Relaxed structures: amorphous Ta66Ge17Ti17 oxide

A learned potential made each cell by melting and quenching, and DFT then relaxed it at 0 K.

A cell of the glass, with its volume free (Ge5O70Ta20Ti5), relaxed in r2SCAN+rVV10:
100
Lattice="11.0933 0 0 0 11.0933 0 0 0 11.0933" pbc="T T T"
Ta 1.813 0.702 0.076
Ta 5.331 0.328 0.215
O 8.611 4.263 0.298
O 7.738 7.012 0.442
O 3.496 10.903 0.38
Ta 7.868 8.857 0.498
O 2.409 3.877 0.586
O 6.187 9.593 0.734
O 10.848 7.703 0.796
O 9.407 2.062 1.247
O 2.314 8.668 1.156
O 6.248 5.191 1.501
O 5.743 1.237 1.753
O 1.658 1.396 1.79
O 0.942 5.553 2.076
Ge 2.262 4.437 2.247
Ge 10.972 6.86 2.351
O 8.372 8.885 2.364
O 3.769 5.202 2.721
O 9.459 6.413 2.997
Ta 2.225 8.936 2.997
Ta 9.352 1.967 3.074
O 6.165 7.439 3.139
Ta 5.584 5.342 3.269
O 7.729 1.253 3.494
O 1.735 3.36 3.512
O 0.692 7.975 3.459
O 2.086 10.65 3.558
Ti 1.983 1.516 3.678
Ta 5.686 1.522 3.696
O 3.798 1.605 3.721
O 5.849 3.494 3.677
O 3.708 8.116 3.67
O 9.273 3.684 3.76
Ta 8.083 7.606 3.759
O 5.574 10.498 3.803
O 10.9 1.268 3.965
O 7.547 5.673 4.268
Ta 5.344 8.823 4.503
O 9.479 8.318 4.893
O 4.968 6.108 5.051
O 7.019 8.343 5.307
Ta 8.836 4.692 5.35
O 5.983 1.441 5.575
O 0.116 10.312 5.598
O 1.813 1.497 5.789
O 10.49 5.484 5.89
O 10.767 3.023 6.044
O 2.647 4.774 5.976
O 4.34 9.228 6.046
O 8.987 0.989 6.058
Ta 10.824 1.034 6.069
O 7.973 3.346 6.302
Ta 10.414 8.815 6.439
Ge 4.193 5.568 6.516
O 0.953 7.854 6.507
Ta 0.915 4.352 6.599
Ti 7.288 1.469 6.761
O 7.806 5.714 6.833
O 3.395 6.968 7.366
O 9.146 7.791 7.445
O 7.087 10.804 7.367
O 5.356 4.688 7.468
O 4.041 2.191 7.627
Ta 2.414 1.335 7.679
O 2.914 10.611 7.717
O 5.713 7.96 7.795
O 0.39 0.883 7.906
Ta 4.034 8.989 7.929
O 9.921 10.054 7.912
O 1.493 3.261 8.049
Ta 7.454 7.282 7.954
Ti 7.391 4.259 8.14
Ti 1.568 7.223 8.071
O 6.622 2.461 8.175
O 0.914 5.52 8.177
O 8.946 3.773 8.835
Ti 4.947 3.127 9.014
Ge 6.778 10.295 8.961
O 0.232 8.041 9.084
O 2.716 8.393 9.229
O 5.027 10.048 9.203
O 9.066 1.302 9.337
O 3.579 4.351 9.303
O 7.553 6.02 9.305
O 7.532 8.755 9.442
Ta 10.259 10.971 9.524
O 2.383 1.677 9.701
O 6.328 4.167 9.943
Ta 1.839 4.441 9.921
O 6.971 0.337 10.25
O 4.862 1.875 10.32
O 0.054 3.869 10.359
O 1.8 6.306 10.424
Ta 9.595 2.878 10.48
O 0.924 10.159 10.481
O 11.073 1.323 10.661
Ta 1.199 8.137 10.725
O 9.305 9.972 10.86
Ge 7.223 5.292 11.092

A cell of the glass, with its volume free (Ge5O70Ta20Ti5), relaxed in r2SCAN+rVV10:
100
Lattice="11.2195 0 0 0 11.2195 0 0 0 11.2195" pbc="T T T"
O 1.716 2.471 0.027
O 3.899 0.5 0.138
O 6.683 10.058 0.104
O 2.05 7.709 0.158
Ta 9.769 6.854 0.387
O 9.346 10.708 0.382
Ta 2.01 0.472 0.455
Ta 6.086 8.221 0.46
O 10.699 8.477 0.848
Ti 11.158 3.084 1.02
O 4.074 3.451 0.953
O 1.736 9.982 1.186
O 8.765 5.754 1.425
O 0.212 6.276 1.471
O 4.482 8.116 1.466
O 0.163 1.158 1.689
O 9.56 3.214 1.735
O 6.774 3.998 1.936
Ta 1.077 8.281 1.869
Ge 10.079 11.145 1.884
O 6.91 8.054 2.142
O 2.557 1.153 2.223
Ta 5.211 3.248 2.41
O 0.949 3.724 2.461
O 2.432 6.646 2.56
O 8.82 0.553 2.838
Ti 8.515 4.334 2.846
O 11.019 9.912 2.822
O 5.561 1.489 2.941
Ge 3.781 7.7 3.009
Ta 0.618 5.552 3.29
O 2.699 9.03 3.468
Ta 1.323 1.641 3.59
O 0.335 7.604 3.641
O 10.133 5.079 3.713
O 8.853 8.28 3.824
O 4.545 4.224 3.889
O 7.485 5.669 3.914
Ta 7.058 7.409 3.945
O 8.171 2.963 4.055
O 5.089 7.366 4.096
O 10.792 1.874 4.235
Ge 5.725 0.722 4.52
Ta 10.335 9.08 4.506
O 4.703 10.507 4.454
O 2.438 2.653 4.625
O 1.537 11.189 4.566
Ta 8.948 1.33 4.656
O 1.669 5.101 4.831
O 7.307 0.32 5.012
O 9.792 10.71 5.118
Ta 2.996 10.183 5.192
Ta 3.303 4.269 5.377
O 5.111 1.846 5.686
O 7.262 8.008 5.738
O 3.82 5.919 6.201
O 2.666 8.603 6.199
O 10.924 8.48 6.254
O 9.215 1.932 6.502
O 3.322 0.18 6.634
O 3.458 3.303 6.964
Ge 3.703 7.435 7.024
O 5.181 8.296 7.207
Ta 4.388 1.592 7.48
Ta 6.985 7.687 7.578
O 0.502 6.2 7.735
O 8.915 7.261 7.717
O 0.204 0.474 7.792
Ti 10.348 1.97 7.855
O 6.166 2.376 8.035
O 0.146 3.515 8.016
Ta 10.697 7.771 7.972
O 6.452 5.973 8.153
O 5.01 0.136 8.655
O 3.231 7.207 8.7
O 1.066 8.679 8.825
O 7.184 8.911 8.945
O 3.364 2.093 9.124
O 9.995 9.47 9.087
Ti 0.503 10.561 9.143
Ta 0.354 4.917 9.204
O 7.802 0.222 9.287
O 9.304 2.21 9.278
Ta 7.348 2.183 9.45
O 4.714 4.392 9.721
Ge 6.22 5.222 9.72
O 2.096 4.82 9.835
O 10.433 6.516 9.814
O 2.335 10.473 9.815
Ta 2.782 8.571 9.942
O 7.482 4.062 9.983
Ta 8.413 9.92 10.162
Ta 3.246 3.408 10.407
O 4.597 9.106 10.391
Ti 5.293 11.123 10.4
O 0.323 0.375 10.555
O 6.222 1.574 10.804
O 10.823 4.198 10.81
O 6.055 6.515 10.88
O 8.302 8.042 11.094

A cell of the glass, with its volume free (Ge5O70Ta20Ti5), relaxed in r2SCAN+rVV10:
100
Lattice="11.056 0 0 0 11.056 0 0 0 11.056" pbc="T T T"
O 8.557 1.547 0.036
Ta 2.005 4.751 0.141
O 6.267 8.087 0.217
O 7.976 5.954 0.431
O 1.925 6.716 0.468
O 5.843 1.61 0.766
O 7.957 10 0.806
O 9.835 4.043 1.143
Ge 4.558 0.51 1.223
O 10.746 1.38 1.157
O 10.399 6.902 1.365
Ta 9.57 10.966 1.409
Ge 9.252 5.613 1.589
Ta 0.828 8.149 1.586
Ta 6.707 8.999 1.79
O 1.532 4.512 1.906
O 5.29 10.202 2.039
O 10.727 9.614 2.128
O 3.457 1.383 2.263
O 2.399 8.904 2.309
O 8.37 0.692 2.728
O 6.341 7.334 2.703
O 8.629 5.649 3.236
O 1.313 6.855 3.245
O 8.161 9.104 3.232
O 5.765 2.172 3.455
O 3.436 4.241 3.535
Ti 1.589 5.139 3.677
Ta 3.844 2.402 3.865
Ge 7.161 6.38 3.895
Ti 2.903 8.35 3.981
Ta 7.364 1.425 4.16
O 8.488 2.949 4.171
O 3.966 6.884 4.179
O 11.037 4.509 4.299
O 3.809 9.827 4.327
O 6.13 5.132 4.513
O 6.499 10.546 4.646
O 2.023 2.106 4.735
Ge 9.731 3.714 5.116
Ti 4.435 5.395 5.124
Ta 8.181 9.25 5.1
O 7.558 7.455 5.231
O 4.309 1.066 5.261
O 8.786 0.237 5.371
O 1.671 8.539 5.396
O 2.353 5.276 5.588
Ge 4.942 10.422 5.559
O 4.327 3.428 5.66
O 9.937 8.75 5.808
O 10.477 2.262 5.866
O 6.674 1.851 5.962
O 4.908 8.79 6.312
Ta 1.351 1.899 6.457
O 8.928 4.473 6.465
Ta 0.424 8.08 6.649
O 4.713 6.217 6.786
O 7.366 9.552 6.848
Ti 9.496 0.914 6.906
Ta 5.107 2.152 6.88
O 0.204 6.261 6.895
O 0.416 0.322 7.051
O 5.064 0.133 7.296
O 2.953 1.531 7.423
O 1.048 3.54 7.368
Ta 1.893 5.226 7.417
O 6.07 3.783 7.643
O 2.429 7.228 7.662
O 8.408 2.034 7.75
Ta 4.482 7.801 7.801
Ta 8.072 4.004 8.117
O 9.382 10.451 8.136
O 3.469 4.417 8.252
O 3.406 9.496 8.344
O 0.59 8.83 8.422
O 7.831 5.814 8.554
O 6.175 8.184 8.673
Ta 7.664 9.593 8.663
Ta 3.653 0.209 8.885
O 4.86 1.972 8.997
Ta 0.072 10.728 9.213
O 10.599 1.479 9.291
O 1.856 0.28 9.441
Ta 4.956 4.042 9.43
O 1.407 5.74 9.409
O 9.39 3.816 9.468
O 6.816 11.042 9.462
O 8.526 8.195 9.611
O 5.563 5.756 9.733
Ta 1.989 7.643 9.682
O 3.791 7.545 9.777
O 6.832 3.399 9.906
Ta 7.175 6.859 10.061
Ti 6.909 1.606 10.4
O 0.969 3.355 10.554
O 10.144 10.334 10.692
O 4.07 10.968 10.717
Ta 10.218 2.713 10.833
O 1.191 8.937 10.889
O 3.749 4.074 10.968

A cell of the glass, with its volume free (Ge5O70Ta20Ti5), relaxed in r2SCAN+rVV10:
100
Lattice="11.1353 0 0 0 11.1353 0 0 0 11.1353" pbc="T T T"
O 5.555 6.469 0.067
Ta 5.05 8.441 0.097
O 3.882 3.646 0.329
O 0.083 11.027 0.273
O 5.688 1.52 0.79
O 8.507 2.128 0.817
Ge 0.673 4.728 0.839
O 3.384 7.853 0.789
Ge 7.281 0.859 1.045
O 8.253 6.953 1.073
O 1.168 3.056 1.202
O 9.105 9.479 1.245
O 3.156 1.062 1.465
O 6.18 8.919 1.582
O 0.64 8.352 1.713
O 2.042 5.619 1.79
Ta 10.846 9.931 1.8
Ti 3.877 4.713 1.896
Ge 7.85 8.45 1.929
O 10.641 5.171 2.105
Ti 2.265 7.485 2.225
Ta 1.888 1.882 2.497
O 5.593 4.576 2.495
O 7.315 0.217 2.654
O 0.688 0.351 2.736
O 2.94 9.354 2.754
O 3.908 6.447 2.905
O 3.132 3.467 3.06
O 8.384 4 3.276
Ge 10.134 4.132 3.38
O 10.973 2.542 3.559
O 8.034 8.092 3.59
O 10.056 10.15 3.588
O 6.121 2.408 4.106
Ta 6.692 4.182 4.07
O 1.668 7.403 4.15
O 4.965 0.064 4.277
Ta 10.432 0.719 4.322
O 2.552 1.425 4.288
Ta 3.847 9.718 4.27
O 5.102 8.33 4.351
O 6.475 6.209 4.545
Ti 4.624 6.348 4.521
Ta 6.837 0.614 4.582
O 8.695 1.267 4.663
O 10.543 4.954 4.836
O 4.662 4.457 4.995
Ta 3.377 2.951 5.139
Ta 7.088 8.096 5.278
O 7.222 9.974 5.282
O 1.797 3.645 5.737
O 2.615 9.458 5.656
O 7.422 4.216 5.905
O 10.985 0.355 6.006
O 3.574 6.715 5.976
Ta 1.648 7.77 5.972
O 6.456 1.142 6.409
O 8.378 7.397 6.413
Ta 0.089 4.307 6.502
O 11.044 8.302 6.521
O 4.033 2.055 6.608
O 10.221 2.727 6.718
O 1.173 6.009 6.73
O 5.77 7.905 6.741
O 9.735 5.426 7.27
Ta 7.839 4.944 7.579
Ta 5.127 0.811 7.733
Ta 4.566 6.792 7.745
Ta 10.145 1.064 7.78
O 3.629 10.763 7.794
Ta 9.826 7.517 7.86
O 2.612 7.879 7.887
O 8.617 0.129 7.993
O 6.061 5.593 8.009
O 0.809 4.136 8.341
O 6.171 10.439 8.343
O 3.439 5.373 8.428
O 0.465 0.133 8.511
O 8.053 3.482 8.656
Ta 1.606 5.761 8.777
O 9.158 8.944 8.783
O 8.349 6.412 8.976
O 0.115 7.033 8.968
Ti 3.334 9.401 8.957
O 5.039 1.84 9.295
O 4.56 7.912 9.294
Ti 7.643 10.009 9.277
O 9.99 1.996 9.44
O 1.871 9.564 9.955
Ge 1.202 0.043 10.075
O 2.435 1.279 10.139
O 6.939 8.414 10.2
Ta 8.951 3.234 10.471
O 4.41 10.062 10.487
O 1.527 5.429 10.593
Ta 7.346 6.414 10.672
O 7.615 11.048 10.746
O 10.356 4.302 10.883
O 7.566 4.559 10.886
Ta 4.082 1.86 11.005

A cell of the glass, with its volume free (Ge5O72Ta20Ti6), relaxed in r2SCAN+rVV10:
103
Lattice="10.9564 0 0 0 10.9564 0 0 0 10.9564" pbc="T T T"
Ge 7.891 8.249 0.003
O 2.022 4.144 0.103
O 0.883 9.843 0.127
O 3.658 2.259 0.262
O 5.348 4.437 0.304
O 8.16 4.806 0.548
O 4.305 7.958 0.453
O 1.208 7.036 1.036
O 10.742 2.767 1.195
O 7.398 9.083 1.408
O 5.263 0.443 1.538
O 7.891 2.258 1.459
Ta 3.854 3.719 1.465
Ta 9.151 3.762 1.798
O 10.391 5.237 1.787
O 3.464 5.637 1.803
Ta 0.755 9.989 1.969
Ti 10.594 6.935 2.126
O 10.076 8.935 2.12
O 2.165 0.53 2.191
Ta 4.307 7.293 2.193
O 6.021 6.67 2.299
O 5.099 2.888 2.54
O 10.649 0.441 2.57
Ta 6.619 1.459 2.566
O 2.316 3.157 2.55
Ti 3.979 0.026 2.684
Ta 0.742 2.096 2.737
O 8.643 7.134 2.776
O 4.134 9.205 2.838
Ta 8.326 9.169 3.119
O 1.659 8.937 3.243
O 7.679 10.945 3.168
O 8.162 4.675 3.271
O 10.094 2.981 3.58
Ta 7.265 6.199 3.74
O 0.074 6.834 3.886
O 5.138 0.669 4.027
O 7.145 2.553 4.033
O 3.662 7.083 4.085
O 6.823 8.302 4.163
O 5.632 5.054 4.27
O 0.962 1.874 4.66
Ti 2.826 8.73 4.725
O 9.234 9.261 4.775
O 2.024 5.255 5.016
O 2.921 10.708 4.984
Ge 6.035 3.388 5.06
Ta 3.919 5.53 5.427
O 4.282 3.539 5.45
Ti 0.638 6.312 5.469
Ta 10.27 2.719 5.637
O 10.258 4.682 5.625
O 7.766 6.529 5.644
O 9.088 1.171 5.676
O 4.605 9.153 5.662
O 1.811 7.787 5.839
O 0.293 10.403 5.751
Ta 4.763 0.213 5.886
Ta 6.403 8.226 6.127
Ti 1.59 0.719 6.174
O 6.037 1.8 6.159
O 5.155 6.772 6.172
O 6.564 10.262 6.267
Ta 9.465 10.384 6.317
O 6.929 4.186 6.409
O 3.376 1.551 6.56
Ti 8.765 5.262 6.793
O 0.53 2.119 6.938
O 10.335 6.601 7.054
O 8.976 3.32 7.162
O 3.426 4.951 7.181
O 8.207 8.958 7.18
Ge 3.784 3.193 7.32
Ta 7.092 2.626 7.728
O 1.849 10.627 7.728
O 4.947 0.007 7.908
O 5.953 8.277 8.056
O 10.11 10.734 8.113
O 7.582 0.856 8.232
O 5.234 2.958 8.264
Ta 6.859 10.057 8.442
O 8.48 5.868 8.525
O 2.491 2.932 8.557
O 5.496 5.792 8.902
O 0.18 8.539 8.944
O 3.426 8.727 8.878
Ta 10.174 6.96 8.987
Ta 0.695 10.462 9.192
Ge 3.992 10.341 9.263
O 7.41 3.471 9.368
O 0.437 5.733 9.607
Ta 4.712 7.433 9.582
O 8.125 9.468 9.729
O 3.169 6.307 9.828
O 0.467 1.332 9.903
O 2.722 0.336 9.964
O 5.569 9.874 9.995
Ta 2.049 2.339 10.189
Ta 6.72 5.034 10.191
O 6.63 7.097 10.529
Ge 1.787 5.891 10.783
O 9.388 7.33 10.796

A cell of the glass, with its volume free (Ge6O72Ta20Ti5), relaxed in r2SCAN+rVV10:
103
Lattice="11.3678 0 0 0 11.3678 0 0 0 11.3678" pbc="T T T"
O 5.768 2.664 0.003
O 8.056 0.72 0.193
O 5.026 5.349 0.156
O 10.307 10.47 0.206
O 6.196 7.722 0.49
O 1.839 11.007 0.501
Ge 1.858 5.641 0.748
O 0.425 3.185 1.019
Ta 4.547 3.738 1.125
Ta 8.053 7.378 1.152
O 7.903 5.525 1.348
O 2.861 4.55 1.617
O 9.912 7.499 1.698
O 1.175 6.707 1.901
Ta 8.07 0.572 2.093
O 4.036 2.079 2.143
O 8.322 9.959 2.065
Ge 1.625 11.008 2.248
O 9.815 1.192 2.347
O 0.596 9.594 2.35
O 5.736 4.27 2.464
O 6.099 11.347 2.501
O 7.357 2.274 2.614
O 9.553 3.725 2.591
Ta 11.172 2.616 2.65
Ta 7.709 4.157 2.696
Ta 0.003 7.821 2.878
O 1.027 1.11 2.953
O 7.537 7.709 2.971
O 3.201 10.796 3.066
Ta 4.583 0.704 3.205
Ta 8.295 9.239 3.817
O 0.511 3.783 3.938
O 10.849 6.259 3.957
O 1.637 7.831 4.115
O 10.011 8.729 4.151
O 8.335 11.268 4.165
O 7.784 4.784 4.449
O 4.587 7.456 4.422
O 4.928 1.283 4.977
O 2.88 4.989 5.041
Ta 2.878 6.885 5.051
O 6.8 9.2 5.119
Ta 11.275 5.099 5.287
O 7.819 2.225 5.617
O 10.113 3.376 5.672
Ge 8.547 0.543 5.789
Ta 5.441 8.264 5.97
Ta 8.321 4.184 6.2
O 3.344 8.591 6.205
O 9.693 5.591 6.272
O 1.201 6.238 6.259
O 10.14 1.044 6.406
Ti 5.99 1.855 6.376
O 6.18 3.799 6.424
O 6.296 6.742 6.481
O 1.055 3.599 6.625
O 0.777 9.914 6.624
O 9.176 10.258 6.62
O 7.067 0.234 6.769
O 3.943 6.193 6.913
Ta 2.555 4.765 7.111
Ta 10.883 2.7 7.425
Ge 2.252 9.338 7.384
O 5.61 9.441 7.562
Ta 10.822 10.871 7.625
Ta 5.608 5.267 7.667
O 7.666 5.277 7.725
O 5.214 1.604 7.947
O 0.428 1.136 8.004
O 8.94 3.16 7.952
O 4.047 3.928 7.999
Ti 7.55 10.095 7.984
O 3.191 10.605 8.094
O 8.134 8.382 8.2
O 1.901 8.069 8.512
O 1.85 5.442 8.663
O 9.178 11.117 8.929
O 11.248 3.694 8.983
O 10.53 7.03 8.98
O 5.44 6.536 9.131
O 6.241 3.907 9.203
O 0.268 10.203 9.229
Ta 4.756 10.436 9.223
Ti 8.052 4.286 9.373
O 6.676 10.657 9.447
Ge 8.874 7.467 9.469
Ta 0.917 6.895 9.627
Ta 4.788 2.498 9.757
O 8.16 5.986 10.064
O 4.372 0.645 10.183
O 4.331 8.974 10.246
O 10.627 1.568 10.503
Ge 9.452 0.279 10.606
O 3.402 3.289 10.629
Ti 10.859 3.359 10.741
O 9.096 3.676 10.764
Ta 4.804 7.052 10.802
O 0.561 5.341 10.939
O 8.687 8.375 10.937
O 2.837 6.691 10.994
O 0.695 8.17 11.022
Ti 0.559 9.971 11.02
